Relaxed structures from a DFT study of N on O's site next to N on O's site in Al2O3 (R-3c)

They can include metastable forms and reference structures, such as a clean host or a free molecule. Learned potentials proposed many of the starting structures, and made any amorphous part.

A periodic cell (Al76N2O112), relaxed in r2SCAN:
190
Lattice="4.7594 10.9914 -4.332 7.1392 -9.6175 -4.332 -11.8986 -1.3739 -4.332" pbc="T T T"
O -0.726 -1.477 -11.917
O 1.642 0.124 -11.925
O -0.92 1.381 -11.911
Al -0.001 0.007 -11.072
Al 0.018 -2.738 -10.588
Al -2.37 1.383 -10.579
Al 2.375 1.373 -10.603
O 0.735 -1.259 -9.754
O 3.309 -0.006 -9.769
O 5.493 1.251 -9.764
O 3.106 2.853 -9.754
O -1.645 -5.366 -9.723
O -3.84 -4.094 -9.707
O 0.926 -4.119 -9.744
O 3.113 -2.861 -9.746
O -1.638 -2.843 -9.741
O -4.022 -1.264 -9.747
O 5.502 -1.281 -9.748
O -1.453 0.005 -9.745
O -4.019 1.263 -9.744
O 0.734 1.265 -9.743
O -1.638 2.867 -9.718
O -3.827 4.128 -9.737
O 0.919 4.118 -9.728
O -1.642 5.388 -9.719
Al -4.771 -5.479 -8.894
Al -0.006 -5.491 -8.902
Al -2.377 -1.366 -8.902
Al 2.385 -1.373 -8.911
Al 7.149 -1.418 -8.894
Al -4.744 2.746 -8.904
Al 0.016 2.74 -8.869
Al 4.76 2.733 -8.922
Al -2.391 6.885 -8.91
Al -4.77 -8.227 -8.428
Al -2.385 -4.123 -8.406
Al 2.372 -4.127 -8.416
Al -4.76 0.003 -8.425
Al 0.005 -0.002 -8.421
Al 4.777 -0.018 -8.436
Al 9.519 0 -8.425
Al -2.363 4.121 -8.398
Al 2.384 4.107 -8.413
Al -4.762 8.259 -8.427
O -0.932 -9.605 -7.605
O -3.118 -8.348 -7.591
O -5.496 -6.753 -7.564
O -0.741 -6.762 -7.582
O -3.309 -5.493 -7.562
O 1.446 -5.501 -7.579
O -5.499 -4.229 -7.567
O -0.734 -4.233 -7.569
O 4.004 -4.223 -7.578
O 6.426 -2.657 -7.575
O -3.112 -2.633 -7.57
O 1.645 -2.642 -7.583
O -5.693 -1.364 -7.584
O -0.921 -1.374 -7.58
O 3.846 -1.385 -7.594
O 8.603 -1.363 -7.579
O -3.112 -0.112 -7.582
O 1.668 -0.129 -7.61
O 6.418 -0.124 -7.584
O -5.491 1.49 -7.584
O -0.727 1.483 -7.574
O 4.053 1.468 -7.615
O 8.797 1.484 -7.582
O -3.295 2.748 -7.573
O 1.473 2.737 -7.565
O 6.232 2.736 -7.588
O -5.465 4.019 -7.576
O 4.046 4.006 -7.591
O 8.791 4.012 -7.566
O -7.841 5.628 -7.574
O -3.094 5.612 -7.568
O -5.667 6.88 -7.579
O -0.939 6.91 -7.595
O -3.115 8.138 -7.585
O -0.689 4.017 -7.509
O 1.636 5.565 -7.531
Al 2.41 1.35 -6.772
Al -7.157 1.38 -6.752
Al -0.055 5.582 -6.794
Al -2.387 9.624 -6.755
Al -7.14 -6.866 -6.723
Al -2.389 -6.873 -6.736
Al 2.366 -6.88 -6.741
Al -0.002 -2.751 -6.738
Al 4.764 -2.753 -6.743
Al -4.773 -2.742 -6.746
Al 9.547 -2.694 -6.708
Al -2.381 1.368 -6.734
Al 7.156 1.358 -6.742
Al -4.749 5.502 -6.73
Al 4.779 5.49 -6.748
Al 2.383 -9.631 -6.259
Al -0.007 -5.501 -6.253
Al -7.158 -1.367 -6.271
Al -2.387 -1.381 -6.258
Al 2.377 -1.388 -6.264
Al -4.762 2.747 -6.25
Al 4.807 2.733 -6.286
Al -9.58 2.826 -6.298
Al 2.391 6.856 -6.254
Al 7.151 6.876 -6.254
Al -4.76 -5.499 -6.246
Al 4.731 -5.487 -6.235
Al 7.138 -1.378 -6.248
Al 0.022 2.681 -6.172
Al -2.387 6.869 -6.243
O 0.932 1.242 -5.488
O -8.655 1.398 -5.49
O 3.192 2.591 -5.464
O 3.104 -8.142 -5.411
O 0.918 -6.879 -5.418
O 5.658 -6.873 -5.398
O -1.659 -5.613 -5.403
O 3.095 -5.611 -5.404
O 7.841 -5.587 -5.403
O -8.791 -4.001 -5.416
O -4.035 -4.015 -5.4
O 0.724 -4.024 -5.408
O 5.471 -4 -5.392
O -1.466 -2.754 -5.414
O 3.295 -2.751 -5.412
O -6.227 -2.738 -5.425
O -8.802 -1.475 -5.423
O -4.042 -1.485 -5.417
O 0.724 -1.513 -5.418
O 5.486 -1.484 -5.415
O -6.438 0.121 -5.425
O -1.667 0.093 -5.416
O 3.123 0.088 -5.438
O -3.858 1.362 -5.417
O 5.703 1.365 -5.425
O -6.422 2.638 -5.415
O -1.677 2.608 -5.4
O -4.027 4.232 -5.409
O 5.512 4.237 -5.425
O -1.413 5.464 -5.426
O 3.357 5.518 -5.428
O 0.744 6.676 -5.418
O 5.509 6.773 -5.411
O 3.109 8.344 -5.415
O 0.918 9.589 -5.42
N 0.826 3.843 -4.887
Al 4.755 -8.251 -4.566
Al -2.381 -4.123 -4.575
Al 2.375 -4.121 -4.569
Al -9.534 0.022 -4.601
Al -4.782 0.002 -4.578
Al -0.017 -0.034 -4.58
Al 4.753 0.007 -4.585
Al -2.375 4.117 -4.555
Al 2.602 4.107 -4.609
Al 4.764 8.259 -4.573
Al 2.338 1.369 -4.159
Al 2.384 -6.874 -4.089
Al -0.002 -2.762 -4.093
Al -4.76 -2.728 -4.109
Al 4.751 -2.742 -4.09
Al -7.147 1.385 -4.101
Al -2.407 1.363 -4.088
Al 4.814 5.541 -4.086
Al 0.067 5.42 -4.012
N 1.429 2.982 -3.54
O -0.928 -4.135 -3.253
O -5.5 -1.263 -3.261
O -0.737 -1.283 -3.251
O 4.021 -1.256 -3.252
O 1.443 -0.003 -3.259
O -5.501 1.257 -3.254
O 3.999 1.275 -3.27
O 3.883 4.153 -3.266
O 1.659 -5.386 -3.248
O 3.838 -4.118 -3.236
O -3.118 -2.879 -3.245
O 1.647 -2.862 -3.247
O -3.318 -0.017 -3.247
O -0.773 1.233 -3.248
O -3.138 2.847 -3.244
O -1.021 4.15 -3.17
O 1.697 5.493 -3.17
Al -2.384 -1.386 -2.407
Al 2.369 -1.366 -2.416
Al -0.076 2.749 -2.421
Al -0.011 0.005 -1.938
O 0.917 -1.364 -1.088
O -1.657 -0.119 -1.083
O 0.721 1.506 -1.118
